Relaxed structures: Im-3m W(110) on P-6m2 MoP(10-11)

8 cells of W(110) on 4 of MoP(10-11), with [1-10] along [11-2-3]; the film is strained by +1.5% and −4.5% in the plane and +1.4% along its normal. The learned potential PET-MAD placed the film on the substrate, for up to three pairs of terminations. DFT then relaxed up to 6 Å on each side of the interface, with the rest of the substrate held and the rest of the film rigid, and the same atoms of each slab alone.

The interface (Mo24P24W48), relaxed in r2SCAN+rVV10:
96
Lattice="-1.6146 4.2347 0 -11.3023 -4.2347 0 0 0 38.4" pbc="T T F"
P -11.305 -3.061 7.063
P -9.69 1.174 7.063
P -6.461 1.174 7.063
P -3.232 1.174 7.063
Mo -11.304 -0.617 7.573
Mo -8.075 -0.617 7.573
Mo -4.846 -0.617 7.573
Mo -3.231 3.618 7.573
P -9.691 -1.264 9.203
P -6.461 -1.264 9.203
P -4.847 2.971 9.203
P -1.618 2.971 9.203
Mo -11.304 -3.096 9.564
Mo -9.69 1.138 9.564
Mo -6.46 1.138 9.564
Mo -3.231 1.138 9.564
P -11.305 0.536 11.295
P -8.076 0.536 11.295
P -4.847 0.536 11.295
P -1.617 0.536 11.295
Mo -9.689 -1.276 11.653
Mo -6.46 -1.276 11.653
Mo -4.845 2.959 11.653
Mo -1.616 2.959 11.653
P -11.291 -1.867 13.409
P -8.068 -1.859 13.433
P -6.465 2.38 13.409
P -3.232 2.372 13.38
Mo -4.863 0.566 13.716
Mo -1.61 0.561 13.726
Mo -11.28 0.558 13.757
Mo -8.072 0.555 13.752
P -3.253 -0.038 15.415
P -1.601 4.169 15.448
P -9.668 -0.069 15.519
P -6.458 -0.048 15.469
Mo -6.447 2.396 15.833
Mo -3.26 2.377 15.808
Mo -11.278 -1.872 15.856
Mo -8.049 -1.865 15.908
P -1.637 1.776 17.557
Mo -6.31 0.007 17.841
Mo -3.25 0.009 17.819
P -4.8 1.879 17.843
Mo -1.825 4.124 17.849
Mo -9.536 -0.141 17.917
P -8.039 1.76 17.905
P -9.694 -2.65 17.967
W -1.539 1.728 20.019
W -6.611 2.315 19.956
W -4.414 0.683 20.128
W -3.734 3.318 20.103
W -10.021 -1.422 20.239
W -7.289 -0.35 20.198
W -12.151 0.177 20.178
W -9.411 1.271 20.223
W -2.949 1.212 22.346
W -5.188 2.829 22.342
W -11.442 -1.967 22.412
W -5.79 0.192 22.373
W -10.825 0.692 22.448
W -8.002 1.785 22.399
W -2.354 3.855 22.359
W -8.617 -0.867 22.453
W -4.369 0.705 24.639
W -1.553 1.748 24.64
W -6.587 2.297 24.638
W -3.77 3.339 24.639
W -10.023 -1.419 24.671
W -7.189 -0.345 24.668
W -12.252 0.16 24.67
W -9.417 1.237 24.675
W -11.435 -1.946 26.917
W -8.61 -0.887 26.917
W -5.784 0.171 26.917
W -10.83 0.701 26.917
W -2.958 1.23 26.917
W -8.004 1.759 26.917
W -5.178 2.818 26.917
W -2.353 3.877 26.917
W -10.018 -1.417 29.17
W -7.192 -0.358 29.17
W -12.238 0.171 29.17
W -4.367 0.701 29.17
W -9.412 1.23 29.17
W -1.541 1.759 29.17
W -6.587 2.289 29.17
W -3.761 3.347 29.17
W -11.427 -1.946 31.364
W -8.601 -0.888 31.364
W -5.775 0.171 31.364
W -10.821 0.7 31.364
W -2.95 1.23 31.364
W -7.995 1.759 31.364
W -5.17 2.818 31.364
W -2.344 3.877 31.364

The strained slab of Im-3m W(110) alone (W48), relaxed in r2SCAN+rVV10:
48
Lattice="-1.6146 4.2347 0 -11.3023 -4.2347 0 0 0 25.6" pbc="T T F"
W -9.991 -1.447 7.219
W -7.165 -0.388 7.219
W -12.211 0.141 7.219
W -4.34 0.67 7.219
W -9.385 1.2 7.219
W -1.514 1.729 7.219
W -6.56 2.259 7.219
W -3.734 3.317 7.219
W -11.405 -1.976 9.407
W -8.579 -0.918 9.407
W -5.753 0.141 9.407
W -10.799 0.67 9.407
W -2.928 1.2 9.407
W -7.973 1.729 9.407
W -5.148 2.788 9.407
W -2.322 3.846 9.407
W -9.992 -1.447 11.675
W -7.167 -0.388 11.675
W -12.212 0.141 11.675
W -4.341 0.671 11.675
W -9.387 1.2 11.675
W -1.515 1.73 11.675
W -6.561 2.259 11.675
W -3.736 3.318 11.675
W -11.405 -1.975 13.934
W -8.58 -0.917 13.934
W -5.754 0.142 13.934
W -10.8 0.671 13.934
W -2.929 1.201 13.934
W -7.974 1.73 13.934
W -5.149 2.789 13.934
W -2.323 3.848 13.934
W -9.988 -1.446 16.187
W -7.163 -0.387 16.187
W -12.208 0.142 16.187
W -4.337 0.672 16.187
W -9.383 1.201 16.187
W -1.512 1.73 16.187
W -6.557 2.26 16.187
W -3.732 3.318 16.187
W -11.397 -1.975 18.381
W -8.571 -0.917 18.381
W -5.746 0.142 18.381
W -10.791 0.671 18.381
W -2.92 1.201 18.381
W -7.966 1.73 18.381
W -5.14 2.789 18.381
W -2.315 3.847 18.381
